Relaxed point defects in Ta3O6N (Cm)

Each is one defect in a periodic cell, named by the atoms that it adds and removes. Nearby atoms may have rearranged, and its site needn't be the most stable one. Unless it was free, the lattice is the bulk crystal's, which may come from another functional.

Os in place of one Ta atom (N9O54OsTa26, charge -3), loosely relaxed in r2SCAN:
90
Lattice="0 11.564 0 -10.3618 5.782 0.0003 -5.9618 0 10.3267" pbc="T T T"
O -5.966 3.754 0.022
Ta -0.036 3.862 -0.001
O -5.964 7.815 0.026
O -10.045 11.565 0.017
Ta -7.667 11.563 0.03
Ta -3.737 11.565 0.033
Ta -7.904 7.697 0.091
Ta -7.91 15.431 0.093
O -3.73 3.865 1.828
O -3.73 7.7 1.828
O -7.957 3.85 1.934
O -10.276 5.782 1.873
O -7.961 7.709 1.932
O -10.475 9.662 1.93
O -7.871 11.562 1.894
O -3.717 11.563 1.86
O -10.476 13.468 1.928
O -5.874 3.85 3.714
Ta -10.404 5.784 3.691
O -5.874 7.728 3.712
O -5.849 11.571 3.734
O -3.91 1.932 3.823
Ta -3.873 3.85 3.83
O -3.926 5.782 3.819
Ta -3.873 7.713 3.832
Ta -10.432 9.641 3.846
O -3.909 9.632 3.822
Ta -7.668 11.562 3.831
Ta -10.432 13.492 3.842
Ta -7.697 3.85 3.884
O -12.252 5.776 3.905
O -8.164 5.78 3.859
O -9.916 7.732 3.878
Ta -7.697 7.709 3.88
O -8.194 9.643 3.853
O -9.913 11.566 3.889
Ta -3.834 11.563 3.949
O -8.195 13.482 3.852
O -9.917 15.399 3.877
O -12.272 9.639 3.99
O -12.272 13.478 3.988
O -7.701 3.846 5.81
O -4.029 3.864 5.841
O -10.219 5.781 5.755
O -7.7 7.712 5.808
O -4.03 7.702 5.841
O -10.266 9.654 5.834
O -7.677 11.564 5.794
O -10.269 13.479 5.832
O -3.968 11.563 5.868
Ta -10.434 5.782 7.57
Ta -7.76 3.853 7.7
O -12.248 5.782 7.658
O -8.191 5.779 7.724
Ta -7.761 7.702 7.695
Ta -14.327 9.645 7.704
Ta -10.438 9.649 7.678
O -8.155 9.622 7.74
Ta -7.749 11.559 7.666
Ta -14.325 13.483 7.705
Ta -10.437 13.481 7.674
O -8.163 13.503 7.74
Ta -14.323 5.782 7.806
O -12.267 9.642 7.809
O -12.267 13.48 7.808
N -9.945 3.853 8.103
N -5.897 3.907 8.143
N -9.941 7.711 8.099
N -5.897 7.663 8.144
O -14.078 11.564 8.141
N -9.881 11.565 8.095
N -5.889 11.574 8.113
O -14.149 7.736 8.159
O -14.149 15.391 8.158
O -7.918 3.897 9.891
N -13.845 5.783 9.892
O -10.095 5.784 9.913
O -7.918 7.661 9.892
O -9.964 9.642 9.903
O -7.813 11.556 9.943
O -9.964 13.484 9.909
N -14.228 9.674 9.978
N -14.224 13.453 9.98
Os -15.995 5.784 10.184
Ta -10.029 3.851 10.313
Ta -10.024 7.712 10.315
Ta -5.998 7.699 10.321
O -16.042 7.777 10.275
O -11.801 11.564 10.28
O -16.033 15.35 10.275

Os in place of one Ta atom (N9O54OsTa26, charge -1, atomic moments summing to 1.9 μB), loosely relaxed in r2SCAN:
90
Lattice="0 11.564 0 -10.3618 5.782 0.0003 -5.9618 0 10.3267" pbc="T T T"
Ta -0.008 3.845 0.006
Ta -0.004 7.714 0.005
O -10.017 11.562 0.006
Ta -7.704 11.563 0.045
Ta -7.751 7.723 0.055
Ta -7.763 15.41 0.06
O -3.72 3.85 1.833
O -3.717 7.715 1.834
O -3.749 11.565 1.845
O -7.944 3.84 1.898
O -10.374 5.78 1.877
O -7.937 7.722 1.894
O -10.467 9.664 1.923
O -7.874 11.562 1.9
O -10.463 13.464 1.923
O -5.872 3.859 3.69
Ta -10.433 5.785 3.744
O -5.871 7.719 3.69
O -5.863 11.571 3.727
Ta -7.696 3.85 3.846
Ta -3.881 3.854 3.847
O -8.195 5.781 3.836
O -3.912 5.782 3.836
Ta -7.696 7.708 3.841
Ta -3.881 7.71 3.849
Ta -10.441 9.64 3.846
O -8.201 9.64 3.848
Ta -3.869 11.564 3.833
Ta -10.441 13.493 3.845
O -8.2 13.485 3.849
O -3.907 1.929 3.858
O -12.272 5.776 3.923
O -9.924 7.719 3.871
O -3.906 9.636 3.858
O -9.915 11.565 3.897
Ta -7.686 11.561 3.85
O -9.925 15.411 3.873
O -12.274 9.635 3.981
O -12.274 13.482 3.98
O -7.681 3.85 5.785
O -4.035 3.865 5.847
O -10.294 5.784 5.78
O -7.68 7.711 5.782
O -4.033 7.702 5.848
O -10.267 9.642 5.826
O -7.635 11.562 5.819
O -10.267 13.487 5.825
O -4.033 11.565 5.856
Ta -10.423 5.783 7.608
Ta -7.742 3.85 7.656
Ta -14.268 5.782 7.69
O -8.194 5.78 7.706
Ta -7.741 7.704 7.652
Ta -14.322 9.644 7.699
Ta -10.437 9.635 7.667
O -8.15 9.629 7.743
Ta -7.735 11.559 7.685
Ta -14.32 13.484 7.701
Ta -10.436 13.493 7.666
O -8.153 13.495 7.741
O -12.264 5.779 7.819
O -12.264 9.632 7.821
O -12.263 13.494 7.819
N -9.915 3.857 8.085
N -9.912 7.708 8.084
N -9.874 11.564 8.089
N -5.888 3.891 8.156
O -14.115 7.717 8.161
N -5.887 7.679 8.156
O -14.08 11.564 8.157
N -5.855 11.567 8.239
O -14.118 15.412 8.165
O -7.906 3.891 9.897
O -10.032 5.782 9.911
O -7.902 7.659 9.897
O -9.997 9.627 9.904
O -7.896 11.561 9.938
O -9.999 13.501 9.904
N -14.158 5.787 9.989
N -14.226 9.645 9.994
N -14.222 13.481 9.993
Os -16.189 5.78 10.245
O -11.877 3.84 10.308
Ta -9.895 3.859 10.32
O -11.868 7.727 10.304
Ta -9.884 7.707 10.321
O -16.063 7.755 10.298
O -11.833 11.566 10.266
Ta -9.787 11.565 10.318
O -16.07 15.37 10.296

Os in place of one Ta atom (N9O54OsTa26, charge +1, atomic moments summing to 1.9 μB), loosely relaxed in r2SCAN:
90
Lattice="0 11.564 0 -10.3618 5.782 0.0003 -5.9618 0 10.3267" pbc="T T T"
Ta -3.905 3.863 0.005
Ta -0.018 3.862 0.021
O -10.078 7.682 0.011
Ta -3.905 7.703 0.006
Ta -0.019 7.708 0.022
O -10.046 11.565 0.017
Ta -7.708 11.563 0.041
Ta -3.867 11.565 0.003
O -10.078 15.447 0.012
Ta -7.718 7.738 0.053
Ta -7.718 15.389 0.053
O -3.715 3.839 1.838
O -10.424 5.782 1.824
O -3.715 7.726 1.839
O -3.74 11.563 1.841
O -7.915 3.839 1.879
O -7.915 7.722 1.879
O -10.467 9.632 1.912
O -7.891 11.563 1.881
O -10.468 13.497 1.913
O -5.869 3.858 3.684
Ta -10.436 5.784 3.715
O -5.869 7.717 3.684
O -5.865 11.57 3.711
Ta -7.692 3.85 3.833
Ta -3.885 3.853 3.847
O -8.201 5.78 3.814
Ta -7.692 7.707 3.833
Ta -3.885 7.709 3.848
O -8.204 9.638 3.838
Ta -7.686 11.56 3.828
Ta -3.869 11.563 3.827
O -8.204 13.486 3.838
O -3.904 1.924 3.895
O -12.268 5.775 3.923
O -3.907 5.781 3.868
O -9.925 7.711 3.852
Ta -10.446 9.637 3.857
O -3.905 9.638 3.896
O -9.926 11.565 3.884
Ta -10.446 13.495 3.858
O -9.925 15.419 3.853
O -12.274 9.631 3.975
O -12.274 13.483 3.976
O -7.666 3.853 5.777
O -10.289 5.783 5.769
O -7.667 7.708 5.777
O -10.276 9.625 5.831
O -7.652 11.563 5.8
O -10.275 13.504 5.832
O -4.041 3.863 5.859
O -4.042 7.699 5.859
O -4.04 11.564 5.871
Ta -7.731 3.851 7.635
Ta -10.376 5.783 7.587
Ta -7.732 7.709 7.635
Ta -7.842 11.562 7.64
Ta -14.169 5.779 7.672
O -8.175 5.781 7.709
Ta -14.328 9.642 7.693
Ta -10.457 9.612 7.67
O -8.139 9.637 7.736
Ta -14.329 13.481 7.693
Ta -10.458 13.518 7.67
O -8.137 13.489 7.737
O -12.238 5.779 7.838
O -12.282 9.599 7.847
O -12.282 13.533 7.845
N -9.89 3.86 8.078
N -9.89 7.705 8.078
N -9.888 11.564 8.066
N -5.885 3.855 8.184
O -14.133 7.692 8.186
N -5.885 7.721 8.184
O -14.094 11.564 8.177
O -14.133 15.435 8.187
N -5.873 11.564 8.301
O -7.891 3.858 9.901
O -9.98 5.782 9.923
O -7.892 7.694 9.901
O -9.997 9.634 9.894
O -7.898 11.559 9.91
O -9.996 13.495 9.893
N -14.243 5.782 10.046
N -14.244 9.635 10.024
N -14.244 13.491 10.024
Os -16.23 5.785 10.171
O -11.845 3.865 10.279
O -11.845 7.7 10.279
O -11.835 11.57 10.262

Os in place of one Ta atom (N9O54OsTa26, charge +3), loosely relaxed in r2SCAN:
90
Lattice="0 11.564 0 -10.3618 5.782 0.0003 -5.9618 0 10.3267" pbc="T T T"
Ta -3.9 3.861 0.015
Ta -0.045 3.908 0.025
O -10.107 7.681 0.005
Ta -3.894 7.705 0.017
Ta -0.045 7.718 0.028
Ta -7.7 7.801 0.04
O -10.028 11.579 0.017
Ta -7.711 11.569 0.045
Ta -7.707 15.336 0.04
O -10.084 15.465 0.003
O -3.71 3.847 1.84
O -10.481 5.786 1.759
O -3.705 7.704 1.841
O -3.693 11.558 1.817
O -7.948 3.897 1.852
O -7.952 7.674 1.85
O -10.457 9.62 1.906
O -7.898 11.567 1.866
O -10.465 13.512 1.908
O -5.874 7.724 3.65
O -5.873 3.848 3.651
O -5.869 11.571 3.671
Ta -3.892 3.811 3.844
Ta -7.691 3.854 3.818
O -8.22 5.783 3.808
O -9.942 7.702 3.837
Ta -7.691 7.711 3.818
Ta -3.893 7.665 3.846
O -8.204 9.637 3.812
Ta -3.895 11.521 3.775
Ta -7.696 11.565 3.819
O -8.205 13.494 3.812
O -9.941 15.434 3.838
O -3.894 1.908 3.905
O -12.264 5.774 3.885
Ta -10.446 5.788 3.851
O -3.918 5.769 3.904
Ta -10.456 9.645 3.857
O -3.898 9.631 3.899
O -9.923 11.569 3.876
Ta -10.457 13.496 3.861
O -12.278 9.642 3.972
O -12.279 13.473 3.975
O -7.663 3.862 5.762
O -10.33 5.786 5.797
O -7.666 7.703 5.761
O -10.261 9.622 5.828
O -7.631 11.565 5.784
O -4.028 11.56 5.845
O -10.261 13.511 5.83
O -4.054 3.84 5.863
O -4.051 7.716 5.861
Ta -7.724 3.858 7.616
Ta -14.198 5.781 7.623
Ta -7.722 7.703 7.616
Ta -7.818 11.562 7.616
Ta -10.399 5.785 7.652
O -8.186 5.782 7.706
Ta -14.324 9.649 7.683
Ta -10.449 9.609 7.662
O -8.108 9.64 7.74
Ta -14.324 13.48 7.682
Ta -10.448 13.521 7.665
O -8.109 13.487 7.745
O -12.262 5.784 7.89
O -12.276 9.588 7.858
O -12.275 13.545 7.86
N -9.881 3.858 8.08
N -9.883 7.708 8.078
N -9.853 11.565 8.084
N -5.878 3.859 8.197
O -14.149 7.669 8.23
N -5.876 7.717 8.191
O -14.087 11.566 8.177
O -14.149 15.464 8.224
N -5.865 11.571 8.332
O -7.891 3.889 9.911
O -10.014 5.785 9.904
O -7.89 7.681 9.906
O -9.952 9.639 9.897
O -7.771 11.55 9.94
O -9.944 13.488 9.899
N -14.237 9.646 10.037
N -14.236 13.49 10.035
N -14.358 5.787 10.13
Os -16.207 5.811 10.244
O -11.839 3.828 10.284
O -11.838 7.747 10.29
O -11.816 11.57 10.287
Ta -9.878 11.562 10.316

Os in place of one Ta atom (N9O54OsTa26, charge -2, atomic moments summing to 1 μB), loosely relaxed in r2SCAN:
90
Lattice="0 11.564 0 -10.3618 5.782 0.0003 -5.9618 0 10.3267" pbc="T T T"
Ta -0.008 3.839 0.003
Ta 0 7.716 0.001
O -10.002 11.561 0.011
Ta -7.704 11.563 0.042
Ta -7.773 7.718 0.053
Ta -7.799 15.422 0.061
O -3.727 3.852 1.832
O -3.722 7.714 1.833
O -3.746 11.564 1.843
O -7.948 3.843 1.905
O -10.359 5.778 1.898
O -7.938 7.72 1.899
O -10.466 9.674 1.931
O -7.87 11.562 1.901
O -10.462 13.452 1.931
O -5.875 3.861 3.695
Ta -10.429 5.784 3.735
O -5.873 7.718 3.695
O -5.861 11.57 3.726
O -3.914 1.931 3.848
Ta -7.702 3.851 3.85
Ta -3.88 3.854 3.845
O -8.193 5.781 3.845
O -3.917 5.783 3.829
Ta -7.701 7.708 3.842
Ta -3.88 7.71 3.848
Ta -10.438 9.64 3.841
O -3.914 9.634 3.848
Ta -7.686 11.561 3.849
Ta -3.861 11.564 3.833
Ta -10.438 13.492 3.84
O -12.275 5.776 3.925
O -9.918 7.728 3.879
O -8.196 9.64 3.851
O -9.907 11.564 3.905
O -8.196 13.484 3.852
O -9.92 15.402 3.882
O -12.277 9.635 3.984
O -12.276 13.482 3.983
O -7.685 3.851 5.79
O -4.034 3.867 5.842
O -10.288 5.784 5.788
O -7.683 7.708 5.785
O -4.031 7.702 5.844
O -10.262 9.648 5.831
O -7.641 11.562 5.815
O -4.023 11.566 5.844
O -10.263 13.48 5.83
Ta -10.433 5.783 7.609
Ta -7.746 3.852 7.664
Ta -14.297 5.785 7.689
O -8.198 5.778 7.717
Ta -7.743 7.7 7.657
Ta -14.323 9.646 7.701
Ta -10.433 9.641 7.668
Ta -7.715 11.557 7.685
Ta -14.32 13.486 7.704
Ta -10.432 13.487 7.666
O -8.15 13.499 7.748
O -12.267 5.78 7.805
O -12.26 9.637 7.814
O -8.142 9.623 7.75
O -12.26 13.488 7.812
N -9.923 3.854 8.09
N -5.889 3.902 8.144
O -14.12 7.725 8.149
N -9.918 7.71 8.088
N -5.887 7.666 8.144
O -14.074 11.564 8.148
N -9.871 11.563 8.098
N -5.854 11.568 8.197
O -14.126 15.408 8.155
O -7.915 3.897 9.899
O -10.046 5.783 9.916
O -7.909 7.651 9.898
O -9.987 9.628 9.908
O -9.994 13.499 9.909
N -14.122 5.792 9.963
N -14.22 9.65 9.981
O -7.871 11.561 9.95
N -14.214 13.477 9.98
O -11.897 3.832 10.314
Ta -9.916 3.858 10.315
Os -16.154 5.779 10.261
O -11.88 7.741 10.309
Ta -9.895 7.707 10.316
O -16.071 7.774 10.3
O -11.829 11.564 10.269
Ta -9.768 11.565 10.313
O -16.077 15.348 10.3

Os in place of one Ta atom (N9O54OsTa26, charge +2, atomic moments summing to 1 μB), loosely relaxed in r2SCAN:
90
Lattice="0 11.564 0 -10.3618 5.782 0.0003 -5.9618 0 10.3267" pbc="T T T"
Ta -3.908 3.856 0.01
Ta -0.033 3.874 0.019
O -10.029 7.703 0.011
Ta -3.909 7.71 0.011
Ta -0.032 7.697 0.02
O -10.033 11.565 0.02
O -10.03 15.425 0.012
Ta -7.714 7.799 0.054
Ta -7.681 11.563 0.054
Ta -7.713 15.326 0.053
O -10.486 5.781 1.747
O -3.719 3.845 1.84
O -3.72 7.719 1.841
O -3.729 11.563 1.834
O -7.919 3.852 1.872
O -7.918 7.71 1.873
O -10.468 9.631 1.911
O -7.877 11.562 1.888
O -10.469 13.496 1.911
O -5.873 3.846 3.683
O -5.874 7.726 3.684
O -5.872 11.57 3.709
Ta -7.694 3.848 3.833
Ta -3.891 3.854 3.848
Ta -10.453 5.784 3.83
O -8.219 5.78 3.796
O -9.945 7.696 3.828
Ta -7.694 7.707 3.834
Ta -3.891 7.708 3.849
O -8.212 9.634 3.837
Ta -7.703 11.56 3.844
Ta -3.906 11.563 3.795
O -8.212 13.49 3.837
O -9.944 15.432 3.828
O -3.886 1.92 3.903
O -12.269 5.774 3.894
O -3.913 5.781 3.883
Ta -10.457 9.64 3.853
O -3.888 9.642 3.902
O -9.924 11.564 3.889
Ta -10.457 13.492 3.854
O -12.279 9.644 3.975
O -12.279 13.47 3.976
O -7.681 3.871 5.772
O -10.319 5.783 5.784
O -7.682 7.69 5.772
O -10.273 9.606 5.826
O -7.633 11.562 5.811
O -10.274 13.522 5.827
O -4.048 3.852 5.86
O -4.049 7.71 5.861
O -4.041 11.563 5.866
Ta -7.729 3.855 7.632
Ta -14.199 5.779 7.65
Ta -10.397 5.783 7.641
Ta -7.731 7.704 7.632
O -8.189 5.78 7.711
Ta -14.326 9.648 7.689
Ta -10.456 9.607 7.664
O -8.131 9.634 7.732
Ta -7.841 11.562 7.657
Ta -14.327 13.475 7.69
Ta -10.457 13.522 7.665
O -8.13 13.492 7.732
O -12.281 9.585 7.847
O -12.281 13.546 7.846
O -12.261 5.777 7.86
N -9.891 3.861 8.079
N -9.893 7.703 8.079
N -9.876 11.564 8.062
N -5.883 3.857 8.186
O -14.143 7.673 8.212
N -5.884 7.717 8.186
O -14.088 11.563 8.165
O -14.144 15.452 8.214
N -5.879 11.563 8.365
O -7.891 3.867 9.903
O -10.002 5.782 9.901
O -7.891 7.685 9.903
O -9.977 9.635 9.892
O -7.859 11.559 9.913
O -9.977 13.494 9.891
N -14.229 9.654 10.022
N -14.229 13.471 10.022
N -14.291 5.781 10.122
Os -16.161 5.785 10.244
O -11.842 3.846 10.279
O -11.842 7.72 10.278
O -11.809 11.567 10.266
Ta -9.802 11.565 10.32

Os in place of one Ta atom (N24O144OsTa71, atomic moments summing to 2.8 μB), loosely relaxed in r2SCAN:
240
Lattice="5.9618 -7.7093 -10.3267 5.9618 7.7093 -10.3267 14.7617 0 10.3261" pbc="T T T"
O 11.862 0 -18.786
Ta 11.843 0 -16.912
O 14.086 0 -16.841
O 10.01 0 -16.716
O 14.619 -1.933 -14.883
O 12.005 0 -14.88
O 14.619 1.932 -14.883
Ta 11.857 0 -13.052
Ta 7.971 -3.853 -12.959
Ta 11.853 -3.853 -12.999
Ta 14.542 -1.929 -13.02
Ta 7.981 -0.001 -12.956
Ta 14.542 1.928 -13.02
Ta 7.971 3.852 -12.959
Ta 11.853 3.853 -12.999
O 14.126 0 -12.946
O 10.025 -3.862 -12.815
O 10.028 0 -12.833
O 10.025 3.862 -12.815
N 12.393 -1.926 -12.571
N 22.782 0 -12.57
N 12.393 1.926 -12.571
O 8.198 -1.929 -12.482
N 16.403 -1.927 -12.482
O 18.558 0 -12.488
O 8.198 1.929 -12.482
N 16.403 1.927 -12.482
O 14.407 -1.927 -10.756
O 14.407 1.927 -10.756
O 12.309 -3.855 -10.742
N 18.428 -1.926 -10.656
N 8.062 0 -10.652
O 12.314 0 -10.745
O 24.774 0 -10.735
N 18.428 1.926 -10.656
O 12.309 3.855 -10.742
N 8.055 -3.854 -10.647
N 8.055 3.853 -10.647
O 10.45 -5.786 -10.358
O 10.449 -1.928 -10.363
O 20.836 0 -10.381
O 10.449 1.927 -10.363
O 10.45 5.785 -10.358
O 6.267 -5.778 -10.347
Ta 8.606 -5.755 -10.283
O 6.311 -1.926 -10.317
Ta 8.599 -1.922 -10.29
Ta 12.416 -1.921 -10.33
Ta 16.329 -1.922 -10.331
O 16.676 0 -10.312
Ta 18.997 0 -10.301
Ta 22.843 0 -10.318
O 6.311 1.926 -10.317
Ta 8.599 1.921 -10.29
Ta 12.416 1.921 -10.33
Ta 16.329 1.923 -10.331
O 6.266 5.777 -10.348
Ta 8.607 5.754 -10.283
O 8.411 -5.764 -8.452
O 12.623 -5.78 -8.487
O 18.785 -3.859 -8.456
O 8.424 -1.925 -8.451
O 12.617 -1.925 -8.494
O 18.799 0 -8.462
O 22.964 0 -8.483
O 8.424 1.924 -8.451
O 12.617 1.925 -8.494
O 18.785 3.859 -8.456
O 8.411 5.764 -8.452
O 12.623 5.78 -8.487
O 5.845 -3.842 -8.422
O 16.204 -1.929 -8.426
O 5.835 0 -8.422
O 16.204 1.929 -8.426
O 5.846 3.842 -8.422
O 10.453 -5.78 -6.642
O 20.816 -3.857 -6.638
O 10.455 -1.926 -6.635
O 20.819 0 -6.631
O 10.455 1.926 -6.635
O 20.816 3.857 -6.638
O 10.453 5.78 -6.642
O 6.402 -5.775 -6.472
Ta 8.627 -5.781 -6.497
Ta 12.436 -5.782 -6.473
Ta 16.236 -5.781 -6.486
Ta 5.876 -3.857 -6.488
O 8.115 -3.85 -6.502
O 12.42 -3.855 -6.486
O 16.755 -3.855 -6.466
Ta 18.991 -3.854 -6.507
O 6.397 -1.925 -6.46
Ta 8.629 -1.927 -6.5
Ta 12.439 -1.927 -6.481
Ta 16.237 -1.926 -6.492
O 18.475 -1.928 -6.515
O 22.776 -1.929 -6.474
Ta 5.875 0 -6.492
O 8.11 0 -6.503
O 12.42 0 -6.485
O 16.755 0 -6.471
Ta 18.997 -0.001 -6.513
Ta 22.812 0 -6.472
O 6.396 1.925 -6.46
Ta 8.629 1.926 -6.5
Ta 12.439 1.927 -6.481
Ta 16.237 1.926 -6.492
O 18.475 1.927 -6.515
O 22.776 1.929 -6.474
O 8.115 3.849 -6.502
Ta 5.876 3.857 -6.488
O 12.42 3.855 -6.485
O 16.755 3.855 -6.466
Ta 18.991 3.853 -6.507
O 6.402 5.775 -6.471
Ta 8.627 5.78 -6.497
Ta 12.436 5.781 -6.473
Ta 16.236 5.782 -6.486
O 4.047 -3.856 -6.351
O 14.409 -1.927 -6.351
O 14.409 1.927 -6.351
O 4.048 3.857 -6.351
O 14.409 -5.784 -6.344
O 4.045 0 -6.339
O 14.409 5.784 -6.344
O 19.01 -3.852 -4.562
O 8.655 -1.923 -4.554
O 19.009 0 -4.564
O 8.655 1.923 -4.554
O 19.01 3.851 -4.562
O 12.289 -5.782 -4.475
O 16.419 -5.781 -4.512
O 22.657 -3.862 -4.476
O 6.051 -3.848 -4.512
O 12.291 -1.927 -4.477
O 16.412 -1.927 -4.518
O 6.043 0 -4.507
O 22.659 0 -4.473
O 12.291 1.926 -4.477
O 16.412 1.927 -4.518
O 6.051 3.848 -4.512
O 22.657 3.861 -4.476
O 12.289 5.781 -4.475
O 16.419 5.781 -4.512
Ta 16.256 -5.778 -2.669
Ta 18.948 -3.849 -2.699
Ta 8.585 -1.929 -2.693
Ta 16.252 -1.927 -2.677
Ta 2.058 0 -2.651
Ta 5.907 0 -2.668
Ta 18.949 -0.001 -2.703
Ta 8.585 1.928 -2.693
Ta 16.252 1.927 -2.677
Ta 18.948 3.848 -2.699
Ta 16.256 5.777 -2.669
Ta 12.372 -5.782 -2.628
O 18.54 -5.778 -2.607
O 8.167 -3.853 -2.607
Ta 12.373 -1.926 -2.632
O 18.522 -1.925 -2.613
O 8.159 0 -2.604
Ta 12.373 1.925 -2.632
O 18.522 1.924 -2.613
O 8.167 3.853 -2.606
Ta 12.372 5.781 -2.628
O 18.54 5.777 -2.607
O 14.428 -5.784 -2.499
O 14.424 -1.927 -2.497
O 4.067 0 -2.467
O 14.424 1.927 -2.497
O 14.428 5.784 -2.499
O 12.593 -3.853 -2.159
N 16.793 -3.854 -2.24
N 20.805 -3.84 -2.164
N 6.435 -1.927 -2.231
N 10.441 -1.925 -2.153
O 12.592 0 -2.157
N 16.791 0 -2.239
N 20.804 0 -2.159
N 6.435 1.927 -2.231
N 10.441 1.925 -2.153
N 20.805 3.839 -2.164
O 12.593 3.853 -2.159
N 16.793 3.854 -2.24
O 2.227 -1.923 -2.147
O 2.227 1.923 -2.147
O 16.712 -5.78 -0.421
O 18.801 -3.841 -0.431
O 8.446 -1.927 -0.422
O 16.706 -1.928 -0.421
O 6.349 0 -0.407
O 18.802 0 -0.431
O 8.446 1.926 -0.422
O 16.706 1.927 -0.421
O 18.801 3.839 -0.431
O 16.713 5.78 -0.421
N 12.46 -1.926 -0.327
N 2.082 0 -0.284
N 12.46 1.926 -0.326
Os 0.098 0 -0.097
O 10.713 -3.856 0.015
Ta 13.002 -3.856 0.032
O 14.851 -3.852 -0.038
Ta 16.816 -3.857 0.001
Ta 20.713 -3.865 0
Ta 6.465 -1.929 0.006
Ta 10.367 -1.928 0.001
O 10.713 0 0.021
Ta 13 0 0.04
O 14.849 0 -0.037
Ta 16.814 0 -0.012
Ta 20.718 0 -0.007
Ta 6.465 1.93 0.006
Ta 10.367 1.93 0.001
O 10.713 3.856 0.015
Ta 13.002 3.856 0.032
O 14.851 3.852 -0.038
Ta 16.816 3.858 0.001
Ta 20.713 3.865 0
O 17.019 -3.856 1.836
O 17.021 0 1.829
O 17.019 3.856 1.836
O 10.244 -1.925 1.906
O 12.83 0 1.88
O 10.244 1.925 1.906
O 14.855 0 3.693
Ta 16.84 -3.857 3.848
O 12.513 -1.926 3.825
O 16.818 -1.926 3.845
O 6.455 0 3.841
Ta 13.03 0 3.833
Ta 16.84 0 3.823
O 12.513 1.925 3.825
O 16.818 1.925 3.845
Ta 16.84 3.857 3.848
O 10.799 0 3.872
O 13.088 0 5.79
O 16.673 -0.001 5.852
Ta 12.967 -0.001 7.65
N 14.861 0 8.233
